Relaxed structures from a DFT study of a free-standing (100) film of 6 cation layers cut from monoclinic (P21/c) Hf0.5Zr0.5O2; Hf and Zr in alternate planes, at -1.5% biaxial strain, bare

They can include metastable forms, forms that only their symmetry keeps from distorting, and reference structures, such as a clean host or a free molecule. Many lattices were held, and may come from another functional. Learned potentials proposed many of the starting structures, and made any amorphous part.

A bulk crystal (Hf0.5Zr0.5O2), relaxed in r2SCAN+rVV10 with the lattice of the film's plane held:
{"group": "P2_1", "cell": {"a": 5.159, "b": 5.131, "c": 5.189, "beta": 99.06}, "sites": [["Hf", "2a", 0.2762, 0.5403, 0.4581], ["O", "2a", 0.0759, 0.8504, 0.5758], ["O", "2a", 0.0819, 0.6443, 0.0777], ["O", "2a", 0.4481, 0.26, 0.732], ["O", "2a", 0.4494, 0.243, 0.2361], ["Zr", "2a", 0.2751, 0.9619, 0.9583]]}

A film (6 Hf, 24 O and 6 Zr atoms), relaxed in r2SCAN+rVV10:
36
Lattice="5.1307 0 0 0 5.1895 0 0 0 28.5" pbc="T T F"
O 0.836 1.172 7.036
O 1.685 3.758 7.023
Zr 2.224 0.195 8
Hf 0.341 2.788 8.095
O 3.796 1.508 8.846
O 3.931 4.079 8.839
O 1.329 1.626 9.496
O 1.274 4.206 9.49
Zr 4.897 0.284 10.292
Hf 2.819 2.883 10.29
O 4.363 2.088 11.317
O 3.333 4.674 11.294
O 0.756 0.181 12.111
O 1.804 2.771 12.085
Hf 0.23 1.98 13.111
Zr 2.362 4.577 13.108
O 3.821 0.684 13.988
O 3.908 3.258 13.982
O 1.343 0.771 14.518
O 1.256 3.345 14.513
Hf 2.795 2.05 15.389
Zr 4.927 4.641 15.393
O 4.37 1.26 16.415
O 3.322 3.849 16.39
O 1.797 1.943 17.183
O 0.767 4.546 17.207
Hf 0.254 1.148 18.21
Zr 2.332 3.747 18.208
O 3.895 2.405 19.004
O 3.84 5.015 19.01
O 1.231 2.523 19.654
O 1.366 5.142 19.661
Hf 2.906 1.243 20.405
Zr 4.79 3.836 20.5
O 4.251 0.273 21.477
O 3.401 2.86 21.463

A film (6 Hf, 24 O and 6 Zr atoms), relaxed in r2SCAN+rVV10:
36
Lattice="5.1307 0 0 0 5.1895 0 0 0 28.5" pbc="T T F"
O 0.826 1.159 7.022
O 1.669 3.745 7.009
Zr 2.211 0.179 7.986
Hf 0.328 2.772 8.082
O 3.785 1.492 8.832
O 3.917 4.063 8.825
O 1.317 1.61 9.483
O 1.261 4.19 9.477
Zr 4.885 0.268 10.279
Hf 2.807 2.868 10.277
O 4.35 2.074 11.303
O 3.321 4.659 11.281
O 0.744 0.169 12.097
O 1.791 2.758 12.071
Hf 0.217 1.968 13.097
Zr 2.348 4.565 13.094
O 3.808 0.674 13.974
O 3.895 3.248 13.968
O 1.331 0.761 14.504
O 1.243 3.335 14.499
Hf 2.784 2.04 15.374
Zr 4.913 4.632 15.379
O 4.357 1.251 16.403
O 3.311 3.838 16.379
O 1.782 1.938 17.167
O 0.759 4.541 17.188
Hf 0.242 1.129 18.199
Zr 2.32 3.723 18.198
O 3.906 2.46 18.988
O 3.806 5.071 18.98
O 1.34 2.434 19.668
O 1.237 5.054 19.666
Hf 2.893 1.099 20.396
Zr 4.779 3.693 20.495
O 4.191 2.12 21.491
O 3.438 4.724 21.478

A film (6 Hf, 24 O and 6 Zr atoms), relaxed in r2SCAN+rVV10:
36
Lattice="5.1307 0 0 0 5.1895 0 0 0 28.5" pbc="T T F"
O 1.624 1.908 6.996
O 0.869 4.494 7.009
Zr 2.212 0.334 7.992
Hf 0.325 2.928 8.091
O 3.904 1.594 8.819
O 3.801 4.163 8.821
O 1.339 1.566 9.499
O 1.238 4.145 9.507
Zr 4.883 0.304 10.289
Hf 2.805 2.898 10.288
O 4.346 2.089 11.319
O 3.323 4.675 11.299
O 0.743 0.186 12.108
O 1.789 2.773 12.083
Hf 0.218 1.982 13.113
Zr 2.345 4.58 13.108
O 3.807 0.687 13.988
O 3.893 3.261 13.982
O 1.328 0.773 14.518
O 1.241 3.347 14.513
Hf 2.783 2.052 15.388
Zr 4.91 4.644 15.393
O 4.355 1.262 16.417
O 3.309 3.849 16.393
O 1.78 1.947 17.18
O 0.757 4.55 17.202
Hf 0.24 1.139 18.213
Zr 2.318 3.733 18.212
O 3.904 2.47 19.001
O 3.803 5.081 18.994
O 1.338 2.443 19.682
O 1.235 5.062 19.68
Hf 2.891 1.108 20.409
Zr 4.777 3.702 20.508
O 4.19 2.128 21.504
O 3.435 4.732 21.491
